Relaxed structures: Pnma GeSe(001) on Fd-3m Si(110)

3 cells of GeSe(001) on 6 of Si(110), with [010] along [1-1-4]; the film is strained by +1.5% and −0.4% in the plane and −1.0% along its normal. The learned potential PET-MAD placed the film on the substrate, for up to three pairs of terminations. DFT then relaxed up to 6 Å on each side of the interface, with the rest of the substrate held and the rest of the film rigid, and the same atoms of each slab alone.

The interface (60 Ge, 12 H, 60 Se and 144 Si atoms), relaxed in r2SCAN+rVV10:
276
Lattice="3.8403 10.862 0 -11.5209 0 0 0 0 60.48" pbc="T T F"
H -7.673 2.223 6.917
H -3.832 2.223 6.917
H 0.008 2.223 6.917
H -9.589 4.58 6.917
H -5.749 4.58 6.917
H -1.909 4.58 6.917
H -7.673 7.654 6.917
H -3.832 7.654 6.917
H 0.008 7.654 6.917
H -5.749 10.011 6.917
H -1.909 10.011 6.917
H 1.932 10.011 6.917
Si -9.593 0.02 8.133
Si -5.753 0.02 8.133
Si -1.913 0.02 8.133
Si -7.672 1.355 8.134
Si -3.832 1.355 8.134
Si 0.008 1.355 8.134
Si -5.753 5.451 8.133
Si -1.913 5.451 8.133
Si 1.927 5.451 8.133
Si -7.672 6.786 8.134
Si -3.832 6.786 8.134
Si 0.008 6.786 8.134
Si -7.675 2.723 10.033
Si -3.835 2.723 10.033
Si 0.006 2.723 10.033
Si -9.594 4.077 10.032
Si -5.754 4.077 10.032
Si -1.914 4.077 10.032
Si -7.675 8.154 10.033
Si -3.835 8.154 10.033
Si 0.006 8.154 10.033
Si -5.754 9.508 10.032
Si -1.914 9.508 10.032
Si 1.927 9.508 10.032
Si -9.599 0.004 11.947
Si -5.758 0.004 11.947
Si -1.918 0.004 11.947
Si -7.677 1.359 11.946
Si -3.836 1.359 11.946
Si 0.004 1.359 11.946
Si -5.758 5.435 11.947
Si -1.918 5.435 11.947
Si 1.922 5.435 11.947
Si -7.677 6.79 11.946
Si -3.836 6.79 11.946
Si 0.004 6.79 11.946
Si -7.681 2.716 13.861
Si -3.84 2.716 13.861
Si 0 2.716 13.861
Si -9.601 4.073 13.861
Si -5.76 4.073 13.861
Si -1.92 4.073 13.861
Si -7.681 8.146 13.861
Si -3.84 8.146 13.861
Si 0 8.146 13.861
Si -5.76 9.504 13.861
Si -1.92 9.504 13.861
Si 1.92 9.504 13.861
Si -9.601 0 15.781
Si -5.76 0 15.781
Si -1.92 0 15.781
Si -7.681 1.358 15.781
Si -3.84 1.358 15.781
Si 0 1.358 15.781
Si -5.76 5.431 15.781
Si -1.92 5.431 15.781
Si 1.92 5.431 15.781
Si -7.681 6.789 15.781
Si -3.84 6.789 15.781
Si 0 6.789 15.781
Si -7.681 2.716 17.701
Si -3.84 2.716 17.701
Si 0 2.716 17.701
Si -9.601 4.073 17.701
Si -5.76 4.073 17.701
Si -1.92 4.073 17.701
Si -7.681 8.146 17.701
Si -3.84 8.146 17.701
Si 0 8.146 17.701
Si -5.76 9.504 17.701
Si -1.92 9.504 17.701
Si 1.92 9.504 17.701
Si -9.601 0 19.621
Si -5.76 0 19.621
Si -1.92 0 19.621
Si -7.681 1.358 19.621
Si -3.84 1.358 19.621
Si 0 1.358 19.621
Si -5.76 5.431 19.621
Si -1.92 5.431 19.621
Si 1.92 5.431 19.621
Si -7.681 6.789 19.621
Si -3.84 6.789 19.621
Si 0 6.789 19.621
Si -7.681 2.716 21.541
Si -3.84 2.716 21.541
Si 0 2.716 21.541
Si -9.601 4.073 21.541
Si -5.76 4.073 21.541
Si -1.92 4.073 21.541
Si -7.681 8.146 21.541
Si -3.84 8.146 21.541
Si 0 8.146 21.541
Si -5.76 9.504 21.541
Si -1.92 9.504 21.541
Si 1.92 9.504 21.541
Si -9.601 0 23.461
Si -5.76 0 23.461
Si -1.92 0 23.461
Si -7.681 1.358 23.461
Si -3.84 1.358 23.461
Si 0 1.358 23.461
Si -5.76 5.431 23.461
Si -1.92 5.431 23.461
Si 1.92 5.431 23.461
Si -7.681 6.789 23.461
Si -3.84 6.789 23.461
Si 0 6.789 23.461
Si -3.827 2.797 25.265
Si -1.955 9.431 25.302
Si -7.684 2.728 25.404
Si 0.034 2.717 25.416
Si -9.579 4.114 25.407
Si -5.776 4.123 25.408
Si -1.888 4.09 25.41
Si -7.646 8.111 25.424
Si -3.884 8.14 25.364
Si -0.012 8.106 25.411
Si 1.954 9.438 25.372
Si -5.776 9.54 25.46
Si -3.8 1.161 26.876
Si -5.795 0.009 27.102
Si -9.556 5.514 27.319
Si -5.773 5.52 27.337
Si -3.824 6.842 27.31
Si 1.983 10.795 27.284
Si 0.009 1.345 27.354
Si -7.678 1.409 27.361
Si -1.986 5.385 27.399
Si -0.042 6.746 27.362
Si -9.554 0.001 27.494
Si -7.66 6.937 27.481
Si -3.953 2.425 28.712
Si -5.771 3.896 29.019
Si -9.616 4.065 29.142
Si -1.754 9.699 29.079
Si -0.085 2.797 29.224
Si 0.047 8.18 29.219
Si -3.673 8.285 29.184
Si 2.05 9.409 29.201
Si -2.217 3.889 29.283
Si -7.717 2.616 29.427
Si -5.702 9.426 29.461
Si -7.62 8.005 29.667
Ge -4.536 0.72 30.292
Ge -4.208 4.275 30.821
Ge -2.624 7.104 31.002
Se 1.744 5.344 31.101
Se 0.445 1.805 31.247
Se 1.267 10.429 31.257
Ge -0.087 7.191 31.481
Ge -7.442 2.979 31.994
Ge -4.79 9.928 32.054
Se -4.936 2.262 32.19
Se -2.469 9.221 32.245
Ge -0.258 4.236 32.292
Se -4.277 6.01 32.382
Ge -1.722 1.631 32.557
Ge -7.298 6.891 32.855
Se -8.259 1.085 33.448
Se -5.706 8.634 33.996
Se 2.043 7.756 34.13
Se -0.333 0.428 34.224
Se 1.085 3.945 34.322
Se -7.07 4.847 34.37
Ge -5.906 0.375 34.661
Ge -3.332 7.646 34.749
Ge -4.716 4.129 34.789
Ge 1.703 5.926 35.872
Ge 2.9 9.405 35.866
Ge 0.341 2.165 35.961
Se -3.042 9.623 36.347
Se -5.649 2.265 36.353
Se -1.968 3.063 36.405
Se -0.688 6.684 36.405
Se 0.592 10.305 36.405
Se -4.315 5.998 36.487
Ge -7.972 3.153 36.877
Ge -6.692 6.773 36.877
Ge -5.412 10.394 36.877
Ge -2.855 1.344 38.101
Ge -1.575 4.965 38.101
Ge -0.295 8.585 38.101
Se -8.371 1.253 38.573
Se -7.091 4.873 38.573
Se -5.811 8.494 38.573
Se -0.511 0.502 38.675
Se 0.769 4.122 38.675
Se 2.049 7.743 38.675
Ge -6.032 0.405 39.138
Ge -4.752 4.026 39.138
Ge -3.472 7.647 39.138
Ge 0.373 2.22 40.367
Ge 1.653 5.841 40.367
Ge 2.933 9.461 40.367
Se -5.63 2.31 40.833
Se -4.35 5.931 40.833
Se -3.07 9.551 40.833
Se -1.968 3.063 40.932
Se -0.688 6.684 40.932
Se 0.592 10.305 40.932
Ge -7.972 3.153 41.404
Ge -6.692 6.773 41.404
Ge -5.412 10.394 41.404
Ge -2.855 1.344 42.628
Ge -1.575 4.965 42.628
Ge -0.295 8.585 42.628
Se -8.371 1.253 43.1
Se -7.091 4.873 43.1
Se -5.811 8.494 43.1
Se -0.511 0.502 43.201
Se 0.769 4.122 43.201
Se 2.049 7.743 43.201
Ge -6.032 0.405 43.665
Ge -4.752 4.026 43.665
Ge -3.472 7.647 43.665
Ge 0.373 2.22 44.893
Ge 1.653 5.841 44.893
Ge 2.933 9.461 44.893
Se -5.63 2.31 45.36
Se -4.35 5.931 45.36
Se -3.07 9.551 45.36
Se -1.968 3.063 45.459
Se -0.688 6.684 45.459
Se 0.592 10.305 45.459
Ge -7.972 3.153 45.931
Ge -6.692 6.773 45.931
Ge -5.412 10.394 45.931
Ge -2.855 1.344 47.155
Ge -1.575 4.965 47.155
Ge -0.295 8.585 47.155
Se -8.371 1.253 47.627
Se -7.091 4.873 47.627
Se -5.811 8.494 47.627
Se -0.511 0.502 47.728
Se 0.769 4.122 47.728
Se 2.049 7.743 47.728
Ge -6.042 0.424 48.267
Ge -4.762 4.045 48.267
Ge -3.482 7.666 48.267
Ge 0.434 2.203 49.401
Ge 1.714 5.824 49.401
Ge 2.995 9.445 49.401
Se -5.648 2.323 49.952
Se -1.938 3.047 50.037
Se -4.368 5.944 49.952
Se -0.658 6.668 50.037
Se -3.088 9.564 49.952
Se 0.623 10.288 50.037
Ge -7.988 3.152 50.569
Ge -6.708 6.773 50.569
Ge -5.428 10.394 50.569
Ge -2.86 1.338 51.692
Ge -1.58 4.959 51.692
Ge -0.3 8.579 51.692
Se -0.441 0.486 52.167
Se -8.271 1.217 52.235
Se 0.839 4.107 52.167
Se -6.991 4.838 52.235
Se 2.119 7.728 52.167
Se -5.711 8.458 52.235
Ge -10.359 1.957 53.511
Ge -9.079 5.578 53.511
Ge -7.799 9.198 53.511

The strained slab of Pnma GeSe(001) alone (60 Ge and 60 Se atoms), relaxed in r2SCAN+rVV10:
120
Lattice="3.8403 10.862 0 -11.5209 0 0 0 0 36" pbc="T T F"
Ge -5.177 0.144 6.557
Ge -3.898 3.764 6.558
Ge -2.619 7.387 6.557
Se -1.805 3.023 7.804
Se -0.526 6.645 7.804
Se 0.756 10.264 7.804
Se -5.463 2.281 7.939
Se -4.182 5.902 7.939
Se -2.902 9.524 7.939
Ge -7.887 3.138 8.334
Ge -6.607 6.758 8.334
Ge -5.327 10.379 8.334
Ge -2.793 1.336 9.492
Ge -1.513 4.957 9.492
Ge -0.233 8.578 9.492
Se -8.284 1.242 10.008
Se -7.005 4.862 10.008
Se -5.724 8.483 10.008
Se -0.45 0.505 10.053
Se 0.831 4.126 10.053
Se 2.111 7.746 10.053
Ge -5.89 0.393 10.61
Ge -4.61 4.014 10.61
Ge -3.33 7.634 10.61
Ge 0.436 2.228 11.749
Ge 1.716 5.848 11.749
Ge 2.996 9.469 11.749
Se -5.555 2.312 12.285
Se -4.275 5.932 12.285
Se -2.995 9.553 12.285
Se -1.898 3.054 12.385
Se -0.618 6.675 12.385
Se 0.662 10.296 12.385
Ge -7.902 3.144 12.857
Ge -6.622 6.764 12.857
Ge -5.342 10.385 12.857
Ge -2.785 1.335 14.081
Ge -1.505 4.955 14.081
Ge -0.225 8.576 14.081
Se -8.3 1.244 14.553
Se -7.02 4.864 14.553
Se -5.74 8.485 14.553
Se -0.441 0.492 14.654
Se 0.839 4.113 14.654
Se 2.12 7.734 14.654
Ge -5.961 0.396 15.118
Ge -4.681 4.017 15.118
Ge -3.401 7.637 15.118
Ge 0.443 2.211 16.346
Ge 1.723 5.832 16.346
Ge 3.004 9.452 16.346
Se -5.56 2.301 16.813
Se -4.28 5.921 16.813
Se -3 9.542 16.813
Se -1.898 3.054 16.912
Se -0.618 6.675 16.912
Se 0.662 10.296 16.912
Ge -7.902 3.144 17.384
Ge -6.622 6.764 17.384
Ge -5.342 10.385 17.384
Ge -2.785 1.335 18.608
Ge -1.505 4.955 18.608
Ge -0.225 8.576 18.608
Se -8.3 1.244 19.08
Se -7.02 4.864 19.08
Se -5.74 8.485 19.08
Se -0.441 0.492 19.181
Se 0.839 4.113 19.181
Se 2.12 7.734 19.181
Ge -5.961 0.396 19.644
Ge -4.681 4.017 19.644
Ge -3.401 7.637 19.644
Ge 0.443 2.211 20.873
Ge 1.723 5.832 20.873
Ge 3.004 9.452 20.873
Se -5.56 2.301 21.34
Se -4.28 5.921 21.34
Se -3 9.542 21.34
Se -1.898 3.054 21.439
Se -0.618 6.675 21.439
Se 0.662 10.296 21.439
Ge -7.902 3.144 21.91
Ge -6.622 6.764 21.91
Ge -5.342 10.385 21.91
Ge -2.785 1.335 23.135
Ge -1.505 4.955 23.135
Ge -0.225 8.576 23.135
Se -8.3 1.244 23.607
Se -7.02 4.864 23.607
Se -5.74 8.485 23.607
Se -0.441 0.492 23.708
Se 0.839 4.113 23.708
Se 2.12 7.734 23.708
Ge -5.971 0.415 24.247
Ge -4.691 4.036 24.247
Ge -3.411 7.656 24.247
Ge 0.505 2.194 25.38
Ge 1.785 5.815 25.38
Ge 3.065 9.436 25.38
Se -5.578 2.314 25.932
Se -4.298 5.935 25.932
Se -3.018 9.555 25.932
Se -1.867 3.038 26.017
Se -0.587 6.659 26.017
Se 0.693 10.279 26.017
Ge -7.918 3.143 26.549
Ge -6.637 6.764 26.549
Ge -5.357 10.385 26.549
Ge -2.789 1.329 27.672
Ge -1.509 4.95 27.672
Ge -0.229 8.57 27.672
Se -0.371 0.477 28.147
Se 0.909 4.098 28.147
Se 2.189 7.719 28.147
Se -8.201 1.208 28.215
Se -6.921 4.828 28.215
Se -5.641 8.449 28.215
Ge -10.289 1.948 29.491
Ge -9.009 5.569 29.491
Ge -7.729 9.189 29.491
